Relaxed structures: Zr2S3

One point defect at a time was put into Zr2S3: Zr vacancy (site 1 of 3); H interstitial. The perfect cell has 40 atoms. Its lattice was held, and the atoms relaxed.

A neutral Zr vacancy (site 1 of 3) in Zr2S3 (R-3), 40-atom cell, relaxed in r2SCAN:
{"group": "R-3", "cell": {"a": 12.539, "c": 18.593}, "sites": [["S", "18f", 0.0001, 0.6674, 0.2508], ["S", "18f", 0.0002, 0.1668, 0.2491], ["S", "18f", 0.0012, 0.836, 0.4154], ["S", "18f", 0.0017, 0.1679, 0.9129], ["Zr", "3b", 0, 0, 0.5], ["Zr", "6c", 0, 0, 0.1631], ["Zr", "9d", 0, 0.5, 0.5], ["Zr", "9e", 0, 0.5, 0], ["Zr", "18f", 0.0022, 0.5016, 0.1689]]}

A neutral Zr vacancy (site 1 of 3) in Zr2S3 (R-3), 40-atom cell, relaxed in PBEsol:
{"group": "R-3", "cell": {"a": 12.261, "c": 18.644}, "sites": [["S", "18f", 0.0002, 0.6677, 0.9186], ["S", "18f", 0.0003, 0.1646, 0.5857], ["S", "18f", 0.0006, 0.8344, 0.7499], ["S", "18f", 0.001, 0.1682, 0.9141], ["Zr", "3b", 0, 0, 0.5], ["Zr", "6c", 0, 0, 0.163], ["Zr", "9d", 0, 0.5, 0.5], ["Zr", "9e", 0, 0.5, 0], ["Zr", "18f", 0.0025, 0.5017, 0.1682]]}

A neutral H interstitial in Zr2S3 (R-3), 40-atom cell, relaxed in r2SCAN:
41
Lattice="0 -7.2395 -6.1976 -6.2696 3.6197 -6.1976 6.2696 3.6197 -6.1976" pbc="T T T"
Zr 0.041 -0.033 -15.453
S 1.135 -1.871 -14.005
S -2.088 -0.044 -13.97
S 1.068 1.812 -13.952
S 5.281 -1.846 -10.855
S -4.18 -0.045 -10.863
S 2.109 -0.003 -10.864
S -1.035 1.747 -10.9
S -4.141 -3.715 -10.823
S 2.082 -3.69 -10.849
S -0.99 -1.89 -10.848
S 2.159 3.63 -10.842
S -1.045 5.405 -10.841
Zr 3.16 -1.826 -9.35
Zr 0.036 3.558 -9.372
Zr -0.055 -3.836 -9.272
Zr -3.102 -1.861 -9.341
Zr -6.268 -0.013 -9.305
Zr 0.008 -0.042 -9.325
Zr -3.101 1.763 -9.289
Zr 3.175 1.776 -9.265
Zr -3.143 5.381 -9.324
H -1.021 -5.478 -8.737
S 1.047 -1.874 -7.812
S -2.039 -0.045 -7.77
S 1.044 1.741 -7.778
S -5.236 1.796 -7.797
S -2.04 3.609 -7.789
S 1.177 -5.505 -7.664
S -2.119 -3.614 -7.665
S 4.205 -0.066 -7.741
S 4.175 3.503 -7.626
Zr 0.055 3.599 -6.257
Zr 3.12 -1.863 -6.221
Zr -3.117 -1.792 -6.196
Zr -6.225 3.572 -6.177
S -1.046 1.754 -4.909
S -1.02 -1.852 -4.659
S 2.106 -0.043 -4.668
Zr -0.065 0.082 -3.137
Zr -2.916 1.74 -3.074

A neutral H interstitial in Zr2S3 (R-3), 40-atom cell, relaxed in PBEsol:
41
Lattice="0 -7.0787 -6.2147 -6.1303 3.5394 -6.2147 6.1303 3.5394 -6.2147" pbc="T T T"
Zr 0.028 -0.026 -15.509
S 1.102 -1.811 -14.02
S -2.032 -0.053 -13.983
S 1.029 1.76 -13.964
S -0.996 1.714 -10.952
S -4.037 -3.626 -10.877
S 2.056 -3.6 -10.905
S -0.983 -1.831 -10.898
S 5.148 -1.796 -10.915
S -4.084 -0.064 -10.917
S 2.06 -0.02 -10.913
S 2.092 3.559 -10.895
S -1.023 5.267 -10.896
Zr -3.037 -1.819 -9.352
Zr 3.096 -1.793 -9.37
Zr 0.009 -0.032 -9.35
Zr 0.029 3.477 -9.383
Zr -0.04 -3.72 -9.309
Zr -6.12 -0.026 -9.334
Zr -3.028 1.722 -9.325
Zr 3.102 1.74 -9.3
Zr -3.066 5.262 -9.347
H -0.994 -5.364 -8.748
S 1.013 -1.831 -7.812
S -1.992 -0.027 -7.767
S -5.102 1.74 -7.796
S 1.034 1.698 -7.77
S -2.014 3.519 -7.782
S 1.141 -5.367 -7.676
S -2.051 -3.55 -7.672
S 4.119 -0.05 -7.747
S 4.079 3.434 -7.647
Zr 0.047 3.521 -6.263
Zr -3.049 -1.754 -6.212
Zr 3.05 -1.82 -6.239
Zr -6.084 3.488 -6.201
S -1.028 1.699 -4.909
S -0.983 -1.813 -4.695
S 2.052 -0.03 -4.706
Zr -0.04 0.054 -3.143
Zr -2.892 1.711 -3.087
